Relaxed structures from a DFT study of Zr on Ga's site at the coherent twin boundary on (111) in GaAs (F-43m); a rotation twin

They can include metastable forms, forms that only their symmetry keeps from distorting, and reference structures, such as a clean host or a free molecule. Many lattices were held, and may come from another functional. Learned potentials proposed many of the starting structures, and made any amorphous part.

A periodic cell with the fault and a point defect at one site (120 As, 119 Ga and 1 Zr atoms, charge +1), relaxed in r2SCAN:
240
Lattice="12.0318 -6.9465 0 0 13.8931 0 0 0 32.7749" pbc="T T T"
As 12.028 -6.945 2.434
As 6.012 -3.472 2.432
As 10.023 -3.472 2.433
As 4.007 0.001 2.433
As 8.018 0.001 2.428
As 12.028 0.001 2.432
As 2.002 3.475 2.433
As 6.012 3.475 2.432
As 10.023 3.474 2.433
As 4.007 6.948 2.428
As 8.017 6.948 2.433
As 2.002 10.421 2.433
Ga 8.017 -4.629 3.244
Ga 12.029 -4.629 3.244
Ga 2.002 -1.156 3.245
Ga 6.014 -1.156 3.242
Ga 10.022 -1.155 3.242
Ga 4.008 2.317 3.244
Ga 8.017 2.315 3.242
Ga 12.028 2.317 3.244
Ga 2.003 5.792 3.242
Ga 6.011 5.791 3.242
Ga 10.023 5.79 3.244
Ga 4.008 9.262 3.242
As 8.017 -4.626 5.702
As 12.029 -4.625 5.703
As 2.004 -1.155 5.704
As 6.017 -1.153 5.699
As 10.02 -1.151 5.699
As 4.01 2.32 5.702
As 8.018 2.314 5.699
As 12.029 2.317 5.702
As 2.006 5.795 5.699
As 6.009 5.794 5.699
As 10.022 5.791 5.703
As 4.008 9.261 5.699
Ga 10.022 -5.784 6.515
Ga 4.015 -2.316 6.507
Ga 8.019 -2.312 6.522
Ga 12.029 -2.304 6.506
Ga 2.005 1.163 6.515
Ga 6.013 1.161 6.522
Ga 10.024 1.162 6.522
Ga 4.007 4.635 6.522
Ga 8.012 4.631 6.506
Ga 12.029 4.632 6.515
Ga 2.003 8.109 6.522
Ga 6.014 8.108 6.522
As 10.018 -5.78 8.992
As 4.028 -2.322 8.979
As 8.02 -2.31 8.997
As 2.012 1.166 8.993
As 6.016 1.162 8.997
As 10.025 1.161 8.997
As 4.01 4.637 8.997
As 8.001 4.625 8.979
As -0.001 4.657 8.979
As 2.005 8.108 8.997
As 6.013 8.109 8.997
As 0 11.573 8.993
Ga 8.012 -4.622 9.817
Ga 2.022 -1.164 9.759
Ga 6.017 -1.15 9.817
Ga 10.021 -1.153 9.817
Ga -0.001 2.34 9.757
Ga 4.017 2.324 9.817
Ga 8.021 2.315 9.817
Ga 2.008 5.794 9.817
Ga 6.011 5.796 9.817
Ga 10.007 5.783 9.757
Ga -0.001 9.258 9.817
Ga 4.008 9.262 9.817
As 2.119 -1.218 12.234
As 0.002 2.449 12.233
As 9.915 5.727 12.233
As 8.015 -4.623 12.276
As 6.038 -1.16 12.276
As 10.023 -1.133 12.276
As 4.02 2.324 12.276
As 8.007 2.305 12.276
As 2.012 5.813 12.276
As 5.997 5.786 12.276
As 0.002 9.257 12.276
As 4.028 9.25 12.276
Ga 6.014 -3.468 13.111
Ga 9.984 -3.427 13.117
Zr 0.002 0.004 13.098
Ga 4.071 0.02 13.117
Ga 8.023 0.004 13.113
Ga 10.013 3.417 13.117
Ga 2.051 3.519 13.117
Ga 6.021 3.479 13.112
Ga 0.001 6.946 13.111
Ga 4.012 6.95 13.113
Ga 7.964 6.967 13.117
Ga 2.022 10.364 13.117
As 6.021 -3.473 15.563
As 10.028 -3.463 15.568
As 4.024 -0.001 15.568
As 8.024 0.001 15.564
As 2.011 3.484 15.568
As 6.018 3.474 15.563
As 10.023 3.468 15.568
As 0.003 6.95 15.563
As 4.013 6.948 15.564
As 8.015 6.946 15.568
As 2.016 10.415 15.568
As 0.004 0.001 15.691
Ga 9.985 -5.762 16.424
Ga 4.02 -2.318 16.392
Ga 8.018 -2.31 16.393
Ga 2.054 1.185 16.424
Ga 6.026 1.162 16.393
Ga 10.028 1.151 16.393
Ga 0.003 4.639 16.392
Ga 4.02 4.637 16.393
Ga 8.019 4.629 16.392
Ga 2.009 8.097 16.393
Ga 6.011 8.108 16.393
Ga 0.003 11.527 16.424
As 4.017 -2.319 18.841
As 8.023 -2.316 18.842
As 6.022 1.157 18.843
As 10.03 1.154 18.842
As 0.004 4.632 18.84
As 4.016 4.631 18.842
As 8.023 4.628 18.84
As 2.01 8.1 18.842
As 6.018 8.103 18.842
As 10.02 -5.785 18.863
As 2.019 1.162 18.864
As 0.004 11.564 18.864
Ga 8.012 -4.626 19.673
Ga 2.014 -1.163 19.664
Ga 6.019 -1.158 19.663
Ga 10.028 -1.16 19.663
Ga 0.003 2.32 19.664
Ga 4.026 2.321 19.673
Ga 8.026 2.313 19.663
Ga 2.01 5.786 19.663
Ga 6.019 5.788 19.663
Ga 10.024 5.784 19.663
Ga 0.003 9.246 19.673
Ga 4.013 9.259 19.663
As 6.018 -1.162 22.111
As 10.029 -1.162 22.111
As 0.002 2.312 22.111
As 4.016 2.313 22.118
As 8.024 2.311 22.111
As 2.008 5.784 22.111
As 6.018 5.784 22.111
As 10.028 5.784 22.111
As 0.002 9.254 22.118
As 4.013 9.258 22.111
As 8.021 9.259 22.117
As 2.008 12.731 22.111
Ga 10.028 -3.477 22.935
Ga 4.014 -0.005 22.936
Ga 8.023 -0.004 22.935
Ga 2.007 3.47 22.936
Ga 6.02 3.47 22.939
Ga 10.028 3.468 22.936
Ga 0.002 6.939 22.939
Ga 4.013 6.942 22.935
Ga 8.022 6.942 22.935
Ga 2.008 10.415 22.936
Ga 6.015 10.417 22.939
Ga 0.002 13.889 22.934
As 10.027 -3.478 25.399
As 4.011 -0.005 25.399
As 8.021 -0.005 25.399
As 2.005 3.469 25.399
As 6.016 3.469 25.401
As 10.026 3.468 25.399
As 0 6.941 25.401
As 4.011 6.942 25.399
As 8.021 6.941 25.399
As 2.006 10.415 25.399
As 6.016 10.415 25.401
As 0 13.888 25.398
Ga 6.017 -1.162 26.218
Ga 10.027 -1.163 26.218
Ga 0 2.311 26.218
Ga 4.011 2.311 26.217
Ga 8.022 2.31 26.218
Ga 2.006 5.784 26.218
Ga 6.016 5.784 26.218
Ga 10.027 5.784 26.218
Ga 0.001 9.258 26.217
Ga 4.011 9.257 26.218
Ga 8.022 9.257 26.217
Ga 2.006 12.731 26.218
As 12.03 -4.635 28.669
As 6.014 -1.162 28.669
As 10.024 -1.161 28.669
As 4.008 2.311 28.668
As 8.019 2.311 28.669
As 12.03 2.312 28.668
As 2.003 5.785 28.669
As 6.014 5.785 28.669
As 10.024 5.785 28.669
As 4.009 9.258 28.669
As 8.02 9.258 28.668
As 2.003 12.731 28.669
Ga 8.02 -2.32 29.483
Ga 12.03 -2.319 29.483
Ga 2.003 1.154 29.483
Ga 6.014 1.154 29.483
Ga 10.025 1.155 29.483
Ga 4.009 4.627 29.483
Ga 8.019 4.627 29.483
Ga 12.03 4.628 29.484
Ga 2.003 8.101 29.483
Ga 6.015 8.101 29.483
Ga 10.025 8.1 29.483
Ga 4.009 11.574 29.483
As 8.018 -2.318 31.937
As 12.028 -2.317 31.938
As 2.002 1.156 31.938
As 6.012 1.156 31.937
As 10.023 1.157 31.937
As 4.007 4.629 31.937
As 8.018 4.63 31.938
As 12.028 4.63 31.938
As 2.001 8.103 31.937
As 6.013 8.103 31.937
As 10.023 8.103 31.938
As 4.007 11.576 31.938
Ga 8.018 -0.001 32.748
Ga 4.007 6.945 32.747
Ga 10.023 -3.474 32.751
Ga 4.007 -0.001 32.751
Ga 12.029 -0.001 32.75
Ga 2.002 3.472 32.751
Ga 6.013 3.472 32.75
Ga 10.023 3.472 32.751
Ga 8.018 6.945 32.751
Ga 12.029 6.945 32.752
Ga 2.002 10.419 32.751
Ga 6.013 10.418 32.75

A periodic cell with the fault and a point defect at one site (120 As, 119 Ga and 1 Zr atoms, charge +1), relaxed in r2SCAN:
240
Lattice="12.0318 -6.9465 0 0 13.8931 0 0 0 32.7749" pbc="T T T"
Ga 10.009 -3.414 0.003
Ga 4.067 -0.017 0.003
Ga 8.019 0 -0.002
Ga 12.03 0.003 -0.002
Ga 9.98 3.43 0.003
Ga 2.018 3.532 0.003
Ga 6.01 3.47 -0.002
Ga 4.008 6.946 -0.002
Ga 7.96 6.929 0.003
Ga 2.047 10.376 0.003
Ga 6.017 10.417 -0.002
As 6.014 -3.473 2.449
As 8.02 -0.001 2.45
As 6.016 3.473 2.449
As -0.001 6.944 2.449
As 4.01 6.946 2.45
As 10.018 -3.468 2.454
As 4.018 0.002 2.454
As 2.011 3.479 2.454
As 10.023 3.463 2.454
As 8.011 6.948 2.454
As 2.006 10.41 2.454
As 0 -0.001 2.583
Ga 8.014 -4.628 3.278
Ga 2.051 -1.185 3.312
Ga 6.023 -1.161 3.278
Ga 10.025 -1.15 3.278
Ga 4.016 2.319 3.278
Ga 8.014 2.31 3.278
Ga -0.001 2.367 3.312
Ga 2.006 5.796 3.278
Ga 6.008 5.785 3.278
Ga 9.981 5.762 3.311
Ga -0.001 9.254 3.278
Ga 4.017 9.256 3.278
As 8.02 -4.63 5.725
As 2.016 -1.164 5.749
As 6.019 -1.159 5.726
As 10.027 -1.156 5.726
As 0.001 2.327 5.749
As 4.014 2.316 5.725
As 8.02 2.314 5.726
As 2.006 5.79 5.726
As 6.015 5.787 5.726
As 10.017 5.782 5.749
As 0.001 9.259 5.725
As 4.013 9.26 5.726
Ga 10.022 -5.786 6.555
Ga 4.025 -2.323 6.564
Ga 8.024 -2.315 6.553
Ga 2.012 1.161 6.554
Ga 6.018 1.156 6.553
Ga 10.026 1.158 6.553
Ga 0.001 4.645 6.564
Ga 4.011 4.632 6.553
Ga 8.01 4.623 6.564
Ga 2.008 8.105 6.553
Ga 6.017 8.102 6.553
Ga 0.001 11.571 6.555
As 10.028 -5.789 9.017
As 4.016 -2.318 9.023
As 8.024 -2.316 9.016
As 2.008 1.158 9.016
As 6.018 1.157 9.016
As 10.028 1.158 9.016
As 0.002 4.635 9.023
As 4.012 4.631 9.016
As 8.02 4.629 9.023
As 2.008 8.105 9.016
As 6.019 8.103 9.016
As 0.002 11.577 9.017
Ga 8.023 -4.631 9.837
Ga 2.008 -1.159 9.836
Ga 6.02 -1.158 9.839
Ga 10.027 -1.156 9.839
Ga 0.002 2.316 9.836
Ga 4.013 2.316 9.837
Ga 8.022 2.313 9.839
Ga 2.009 5.79 9.839
Ga 6.015 5.789 9.839
Ga 10.028 5.788 9.836
Ga 0.002 9.261 9.837
Ga 4.014 9.259 9.839
As 8.024 -4.63 12.286
As 2.008 -1.157 12.285
As 6.02 -1.157 12.287
As 10.029 -1.157 12.287
As 0.003 2.316 12.285
As 4.014 2.316 12.286
As 8.024 2.315 12.287
As 2.009 5.79 12.287
As 6.018 5.79 12.287
As 10.03 5.789 12.285
As 0.003 9.262 12.286
As 4.014 9.262 12.287
Ga 6.019 -3.473 13.102
Ga 10.029 -3.473 13.101
Ga 0.003 0.001 13.102
Ga 4.013 0.001 13.101
Ga 8.024 0.001 13.104
Ga 2.008 3.474 13.101
Ga 6.019 3.474 13.102
Ga 10.03 3.474 13.101
Ga 0.003 6.947 13.102
Ga 4.013 6.947 13.104
Ga 8.024 6.947 13.101
Ga 2.008 10.42 13.101
As 6.019 -3.472 15.555
As 10.03 -3.472 15.554
As 0.003 0.001 15.555
As 4.014 0.001 15.554
As 8.025 0.001 15.556
As 2.008 3.474 15.554
As 6.019 3.474 15.555
As 10.03 3.475 15.554
As 0.003 6.947 15.555
As 4.014 6.948 15.556
As 8.025 6.947 15.554
As 2.008 10.421 15.554
Ga 10.029 -5.788 16.369
Ga 4.013 -2.315 16.369
Ga 8.024 -2.315 16.369
Ga 2.008 1.159 16.369
Ga 6.018 1.159 16.369
Ga 10.03 1.159 16.369
Ga 0.003 4.632 16.369
Ga 4.013 4.631 16.369
Ga 8.024 4.632 16.369
Ga 2.008 8.105 16.369
Ga 6.019 8.105 16.369
Ga 0.003 11.579 16.369
As 10.028 -5.788 18.824
As 4.012 -2.314 18.824
As 8.023 -2.315 18.823
As 2.007 1.159 18.824
As 6.017 1.159 18.823
As 10.028 1.159 18.823
As 0.002 4.632 18.824
As 4.012 4.632 18.823
As 8.023 4.632 18.824
As 2.007 8.105 18.823
As 6.018 8.105 18.823
As 0.002 11.578 18.824
Ga 8.022 -4.63 19.637
Ga 2.006 -1.157 19.637
Ga 6.017 -1.157 19.635
Ga 10.027 -1.157 19.635
Ga 0.001 2.316 19.637
Ga 4.012 2.316 19.637
Ga 8.022 2.316 19.635
Ga 2.007 5.79 19.635
Ga 6.016 5.79 19.635
Ga 10.028 5.79 19.637
Ga 0.001 9.263 19.637
Ga 4.012 9.262 19.635
As 8.02 -4.63 22.092
As 2.005 -1.157 22.092
As 6.016 -1.156 22.091
As 10.025 -1.157 22.091
As -0.001 2.316 22.092
As 4.011 2.317 22.092
As 8.021 2.315 22.091
As 2.006 5.79 22.091
As 6.015 5.79 22.091
As 10.026 5.79 22.092
As -0.001 9.262 22.092
As 4.01 9.262 22.091
Ga 6.013 -3.472 22.906
Ga 10.025 -3.472 22.908
Ga -0.001 0 22.91
Ga 4.01 0 22.908
Ga 8.02 0 22.911
Ga 2.004 3.474 22.908
Ga 6.017 3.475 22.906
Ga 10.025 3.473 22.908
Ga -0.001 6.945 22.906
Ga 4.01 6.947 22.911
Ga 8.019 6.947 22.908
Ga 2.005 10.42 22.908
As 12.03 -6.947 25.384
As 6.008 -3.47 25.378
As 10.023 -3.472 25.381
As 4.011 0.001 25.381
As 8.019 0 25.384
As 12.03 -0.006 25.378
As 2.004 3.475 25.381
As 6.019 3.477 25.378
As 10.024 3.472 25.381
As 4.009 6.947 25.384
As 8.017 6.947 25.381
As 2.004 10.418 25.381
Ga 8.013 -4.627 26.183
Ga 12.03 -4.628 26.19
Ga 2.006 -1.159 26.19
Ga 6.015 -1.157 26.198
Ga 10.024 -1.157 26.198
Ga 4.015 2.319 26.183
Ga 8.02 2.315 26.198
Ga 12.03 2.309 26.183
Ga 2.004 5.789 26.198
Ga 6.014 5.79 26.199
Ga 10.023 5.788 26.191
Ga 4.009 9.262 26.198
As 4.026 2.326 28.64
As 12.029 2.294 28.64
As 8 9.272 28.64
As 12.029 -4.623 28.653
As 6.014 -1.158 28.658
As 10.023 -1.158 28.658
As 8.018 2.314 28.658
As 2.002 5.789 28.658
As 6.012 5.788 28.658
As 10.016 5.784 28.653
As 4.008 9.261 28.658
As 2.01 12.73 28.652
Ga 2.021 1.168 29.416
Ga 12.029 4.61 29.416
Ga 10.006 8.114 29.416
Ga 8.02 -2.312 29.475
Ga 12.029 -2.308 29.475
Ga 6.016 1.154 29.475
Ga 10.019 1.156 29.475
Ga 4.006 4.635 29.475
Ga 8.011 4.626 29.475
Ga 2.007 8.103 29.475
Ga 6.01 8.1 29.475
Ga 4.015 11.573 29.475
As 8.003 -2.302 31.936
As 12.029 -2.308 31.936
As 10.02 1.136 31.936
As 2.113 1.221 31.894
As 6.033 1.164 31.936
As 12.029 4.503 31.894
As 4.024 4.644 31.936
As 8.011 4.626 31.936
As 2.008 8.083 31.936
As 5.994 8.11 31.936
As 9.914 8.167 31.894
As 4.015 11.572 31.936
Zr 12.029 6.946 32.765
